Relaxed structures from a DFT study of interstitial Al in PtAl (P213)

They can include metastable forms and reference structures, such as a clean host or a free molecule. Learned potentials proposed many of the starting structures, and made any amorphous part.

A periodic cell (64 Al and 64 Pt atoms), relaxed in r2SCAN:
128
Lattice="9.7591 9.7591 0 9.7591 0 9.7591 9.7591 -9.7591 0" pbc="T T T"
Pt 10.515 -9.004 0.755
Al 11.438 -6.559 0.761
Pt 5.635 -4.124 0.755
Pt 10.515 -4.124 0.755
Pt 15.394 -4.124 0.755
Al 6.559 -1.679 0.761
Al 11.438 -1.679 0.761
Al 16.318 -1.679 0.761
Pt 5.635 0.755 0.755
Pt 10.515 0.755 0.755
Pt 15.394 0.755 0.755
Al 6.559 3.2 0.761
Al 11.438 3.201 0.761
Al 16.318 3.201 0.761
Pt 10.515 5.635 0.755
Al 11.438 8.08 0.761
Pt 9.004 -6.564 1.684
Pt 13.883 -6.564 1.684
Al 8.08 -4.119 1.679
Al 12.96 -4.119 1.679
Pt 4.124 -1.684 1.684
Pt 9.004 -1.684 1.684
Pt 13.883 -1.684 1.684
Pt 18.763 -1.684 1.684
Al 3.2 0.761 1.679
Al 8.08 0.761 1.679
Al 12.96 0.761 1.679
Al 17.839 0.761 1.679
Pt 9.004 3.195 1.684
Pt 13.883 3.195 1.684
Al 8.08 5.64 1.679
Al 12.96 5.64 1.679
Pt 11.444 -5.635 3.195
Pt 16.323 -5.635 3.195
Al 10.52 -3.2 3.2
Al 15.399 -3.2 3.2
Pt 6.564 -0.755 3.195
Pt 11.443 -0.755 3.195
Pt 16.323 -0.755 3.195
Pt 21.203 -0.755 3.195
Al 5.64 1.679 3.2
Al 10.52 1.679 3.2
Al 15.399 1.679 3.2
Al 20.279 1.679 3.2
Pt 11.444 4.124 3.195
Pt 16.323 4.124 3.195
Al 10.52 6.559 3.2
Al 15.399 6.559 3.2
Pt 12.954 -8.075 4.124
Al 13.878 -5.64 4.119
Pt 8.075 -3.195 4.124
Pt 12.954 -3.195 4.124
Pt 17.834 -3.195 4.124
Al 8.998 -0.761 4.119
Al 13.878 -0.761 4.119
Al 18.758 -0.761 4.119
Pt 8.075 1.684 4.124
Pt 12.954 1.684 4.124
Pt 17.834 1.684 4.124
Al 8.998 4.119 4.119
Al 13.878 4.119 4.119
Al 18.758 4.119 4.119
Pt 12.954 6.564 4.124
Al 13.878 8.998 4.119
Pt 15.394 -9.004 5.635
Al 16.318 -6.559 5.64
Pt 10.515 -4.124 5.635
Pt 15.394 -4.124 5.635
Pt 20.274 -4.124 5.635
Al 11.438 -1.679 5.64
Al 16.318 -1.679 5.64
Al 21.197 -1.679 5.64
Pt 10.515 0.755 5.635
Pt 15.394 0.755 5.635
Pt 20.274 0.755 5.635
Al 11.438 3.2 5.64
Al 16.318 3.201 5.64
Al 21.197 3.2 5.64
Pt 15.394 5.635 5.635
Al 16.318 8.08 5.64
Pt 13.883 -6.564 6.564
Pt 18.763 -6.564 6.564
Al 12.96 -4.119 6.559
Al 17.839 -4.119 6.559
Pt 9.004 -1.684 6.564
Pt 13.883 -1.684 6.564
Pt 18.763 -1.684 6.564
Pt 23.642 -1.684 6.564
Al 8.08 0.761 6.559
Al 12.96 0.761 6.559
Al 17.839 0.761 6.559
Al 22.719 0.761 6.559
Pt 13.883 3.195 6.564
Pt 18.763 3.195 6.564
Al 12.96 5.64 6.559
Al 17.839 5.64 6.559
Pt 16.323 -5.635 8.075
Pt 21.203 -5.635 8.075
Al 15.399 -3.2 8.08
Al 20.279 -3.2 8.08
Pt 11.443 -0.755 8.075
Pt 16.323 -0.755 8.075
Pt 21.203 -0.755 8.075
Pt 26.082 -0.755 8.075
Al 10.52 1.679 8.08
Al 15.399 1.679 8.08
Al 20.279 1.679 8.08
Al 25.159 1.679 8.08
Pt 16.323 4.124 8.075
Pt 21.203 4.124 8.075
Al 15.399 6.559 8.08
Al 20.279 6.559 8.08
Pt 17.834 -8.075 9.004
Al 18.758 -5.64 8.998
Pt 12.954 -3.195 9.004
Pt 17.834 -3.195 9.004
Pt 22.713 -3.195 9.004
Al 13.878 -0.761 8.998
Al 18.758 -0.761 8.998
Al 23.637 -0.761 8.998
Pt 12.954 1.684 9.004
Pt 17.834 1.684 9.004
Pt 22.713 1.684 9.004
Al 13.878 4.119 8.998
Al 18.758 4.119 8.998
Al 23.637 4.119 8.998
Pt 17.834 6.564 9.004
Al 18.758 8.998 8.998

A periodic cell (65 Al and 64 Pt atoms), relaxed in r2SCAN:
129
Lattice="9.7591 9.7591 0 9.7591 0 9.7591 9.7591 -9.7591 0" pbc="T T T"
Al 11.566 -6.061 0.504
Al 10.322 -9.197 0.562
Pt 5.66 -4.159 0.729
Pt 15.418 -4.096 0.749
Al 6.588 -1.705 0.745
Pt 5.783 0.784 0.688
Pt 15.37 0.765 0.737
Al 6.617 3.241 0.737
Al 16.353 3.182 0.744
Pt 10.448 -3.976 0.784
Al 16.319 -1.664 0.759
Al 11.451 -1.643 0.773
Pt 10.517 0.757 0.757
Al 11.442 3.185 0.758
Pt 10.497 5.611 0.765
Al 11.5 7.921 0.797
Pt 13.995 -6.449 1.616
Pt 18.807 -1.53 1.639
Pt 9.013 -6.588 1.681
Al 8.062 -4.13 1.682
Al 12.977 -4.061 1.724
Pt 4.18 -1.842 1.665
Pt 8.975 -1.657 1.696
Pt 13.881 -1.669 1.687
Al 8.117 0.774 1.69
Al 12.945 0.759 1.682
Al 17.681 0.797 1.74
Pt 9.008 3.209 1.68
Pt 13.887 3.18 1.664
Al 12.96 5.561 1.659
Al 8.09 5.666 1.688
Al 3.698 0.504 1.806
Pt 11.654 -7.864 1.894
Pt 16.326 -5.614 3.202
Al 15.394 -3.196 3.201
Al 10.497 -3.143 3.24
Pt 6.541 -0.758 3.182
Pt 11.441 -0.752 3.208
Pt 16.283 -0.777 3.222
Pt 21.2 -0.746 3.17
Al 5.699 1.725 3.217
Al 10.518 1.682 3.185
Al 15.321 1.66 3.2
Pt 11.424 4.127 3.18
Pt 16.293 4.106 3.184
Al 15.41 6.519 3.209
Al 10.504 6.593 3.181
Pt 11.376 -5.524 3.31
Al 20.023 1.807 3.697
Al 13.861 -5.658 4.101
Pt 8.054 -3.185 4.117
Pt 12.962 -3.193 4.145
Pt 17.837 -3.169 4.094
Al 13.857 -0.771 4.137
Al 8.98 -0.748 4.107
Al 18.755 -0.745 4.126
Pt 8.09 1.687 4.121
Pt 12.94 1.664 4.127
Al 8.989 4.138 4.097
Al 13.866 4.106 4.106
Al 18.68 4.171 4.133
Pt 12.944 6.533 4.106
Pt 13.069 -8.143 4.234
Pt 17.677 1.666 4.179
Al 13.893 8.92 4.171
Al 16.323 -6.557 5.634
Pt 15.39 -4.128 5.63
Pt 20.248 -4.1 5.599
Al 16.302 -1.694 5.649
Al 21.201 -1.698 5.628
Pt 10.525 0.737 5.61
Al 11.419 3.2 5.561
Al 16.279 3.21 5.65
Pt 15.398 5.638 5.638
Al 16.315 8.079 5.634
Pt 15.423 -9.009 5.658
Pt 10.51 -4.101 5.663
Al 11.448 -1.669 5.666
Pt 15.359 0.729 5.659
Al 21.244 3.217 5.698
Pt 20.303 0.689 5.782
Pt 18.742 -6.537 6.523
Al 17.825 -4.11 6.542
Pt 9.011 -1.703 6.524
Pt 13.866 3.184 6.532
Pt 18.761 3.183 6.54
Al 12.97 5.65 6.518
Pt 13.905 -6.557 6.566
Al 12.962 -4.125 6.562
Pt 13.854 -1.682 6.589
Pt 18.743 -1.681 6.559
Pt 23.637 -1.706 6.573
Al 12.941 0.744 6.593
Al 17.814 0.746 6.587
Al 22.76 0.737 6.616
Al 8.096 0.759 6.559
Al 17.839 5.635 6.554
Pt 21.185 -5.58 7.917
Al 10.557 1.74 7.921
Pt 16.35 -5.665 8.077
Al 15.409 -3.217 8.064
Al 20.265 -3.171 8.054
Pt 16.32 -0.776 8.078
Pt 21.215 -0.785 8.101
Pt 26.043 -0.749 8.056
Al 15.389 1.683 8.061
Al 20.293 1.691 8.116
Al 25.185 1.688 8.089
Pt 16.334 4.118 8.053
Pt 21.206 4.121 8.089
Al 15.394 6.555 8.079
Al 20.278 6.559 8.095
Pt 11.399 -0.712 8.229
Al 13.931 4.133 8.92
Al 18.64 8.88 8.88
Pt 17.99 -8.12 9.047
Al 18.773 -5.632 8.994
Pt 12.982 -3.236 8.981
Pt 17.838 -3.199 8.982
Pt 22.702 -3.219 9
Al 13.887 -0.764 9.013
Al 18.76 -0.759 9
Al 23.627 -0.78 9.011
Pt 12.931 1.681 9.012
Pt 17.862 1.696 8.974
Pt 22.728 1.681 9.007
Al 18.771 4.107 8.979
Al 23.657 4.097 8.988
Pt 17.816 6.524 9.01

A periodic cell (65 Al and 64 Pt atoms), relaxed in r2SCAN:
129
Lattice="9.7591 9.7591 0 9.7591 0 9.7591 9.7591 -9.7591 0" pbc="T T T"
Al 11.286 -6.28 0.372
Pt 5.67 -4.164 0.73
Pt 15.424 -4.096 0.731
Al 6.593 -1.706 0.749
Pt 5.753 0.758 0.713
Al 6.648 3.229 0.729
Pt 10.597 -8.922 0.838
Pt 10.472 -4.006 0.759
Al 16.329 -1.67 0.766
Al 11.454 -1.647 0.774
Pt 10.521 0.762 0.762
Pt 15.401 0.758 0.755
Al 11.439 3.198 0.754
Al 16.339 3.186 0.762
Pt 10.514 5.642 0.758
Al 11.431 8.057 0.766
Al 3.479 0.372 1.527
Pt 14.009 -6.465 1.569
Pt 9.044 -6.546 1.682
Al 8.073 -4.119 1.69
Al 12.942 -4.098 1.666
Pt 4.189 -1.872 1.655
Pt 8.986 -1.66 1.692
Pt 13.883 -1.684 1.681
Pt 18.772 -1.645 1.691
Al 8.113 0.774 1.696
Al 12.958 0.754 1.68
Al 17.817 0.765 1.672
Pt 9.018 3.213 1.682
Pt 13.882 3.187 1.666
Al 12.946 5.57 1.653
Al 8.084 5.656 1.678
Al 12.02 -7.498 2.261
Pt 16.308 -5.643 3.189
Al 15.388 -3.208 3.188
Al 10.488 -3.112 3.23
Pt 6.563 -0.773 3.187
Pt 16.298 -0.769 3.199
Pt 11.441 -0.742 3.214
Pt 21.2 -0.715 3.213
Al 5.662 1.665 3.183
Al 10.513 1.68 3.199
Al 15.329 1.652 3.187
Pt 11.425 4.123 3.188
Pt 16.302 4.103 3.19
Al 15.426 6.514 3.215
Al 10.521 6.579 3.186
Pt 11.328 -5.509 3.295
Al 19.89 1.526 3.48
Al 13.867 -5.651 4.109
Pt 8.068 -3.186 4.133
Pt 12.948 -3.21 4.117
Pt 17.82 -3.212 4.106
Al 13.866 -0.775 4.12
Al 8.989 -0.747 4.135
Pt 8.075 1.681 4.124
Pt 12.947 1.665 4.123
Al 8.985 4.12 4.107
Al 13.866 4.107 4.107
Pt 12.949 6.543 4.103
Al 13.923 8.912 4.128
Al 18.707 -0.814 4.168
Pt 17.647 1.654 4.19
Al 18.671 4.128 4.164
Pt 13.054 -8.19 4.25
Al 16.311 -6.571 5.629
Pt 15.385 -4.134 5.626
Pt 20.248 -4.09 5.595
Al 16.297 -1.698 5.634
Al 21.208 -1.686 5.64
Pt 10.517 0.754 5.642
Al 11.412 3.187 5.57
Pt 15.401 5.642 5.642
Pt 15.423 -9.028 5.665
Pt 10.49 -4.095 5.664
Al 11.436 -1.676 5.657
Pt 15.354 0.73 5.67
Al 16.273 3.215 5.667
Al 21.184 3.182 5.662
Al 16.334 8.081 5.655
Pt 20.277 0.713 5.753
Pt 13.875 -6.57 6.549
Pt 18.749 -6.56 6.539
Al 17.82 -4.125 6.538
Pt 13.864 -1.698 6.548
Pt 13.862 3.19 6.543
Al 12.974 5.666 6.515
Al 12.947 -4.131 6.552
Pt 9.007 -1.668 6.584
Pt 18.736 -1.688 6.573
Pt 23.651 -1.691 6.574
Al 17.812 0.749 6.593
Al 22.748 0.729 6.648
Al 8.089 0.766 6.57
Al 12.945 0.762 6.58
Pt 18.745 3.187 6.563
Al 17.84 5.655 6.575
Pt 21.173 -5.57 7.888
Pt 16.307 -5.654 8.061
Al 15.393 -3.222 8.061
Al 20.267 -3.166 8.053
Pt 16.332 -0.782 8.071
Pt 21.21 -0.774 8.099
Pt 26.102 -0.753 8.091
Pt 11.45 -0.747 8.114
Al 10.525 1.672 8.058
Al 15.399 1.689 8.073
Al 20.292 1.695 8.113
Al 25.175 1.677 8.084
Pt 16.333 4.132 8.068
Pt 21.199 4.124 8.076
Al 15.414 6.575 8.081
Al 20.284 6.569 8.09
Al 18.705 -5.591 8.948
Al 13.927 -0.812 8.945
Al 13.887 4.163 8.912
Pt 17.873 -8.068 9.013
Pt 12.958 -3.22 8.99
Pt 17.83 -3.187 8.977
Pt 22.705 -3.196 8.986
Al 18.766 -0.753 9.007
Al 23.653 -0.77 9.013
Pt 12.972 1.681 9.044
Pt 17.858 1.692 8.986
Pt 22.732 1.681 9.018
Al 18.772 4.134 8.99
Al 23.638 4.107 8.985
Pt 17.85 6.583 9.007
Al 18.783 9.023 9.024
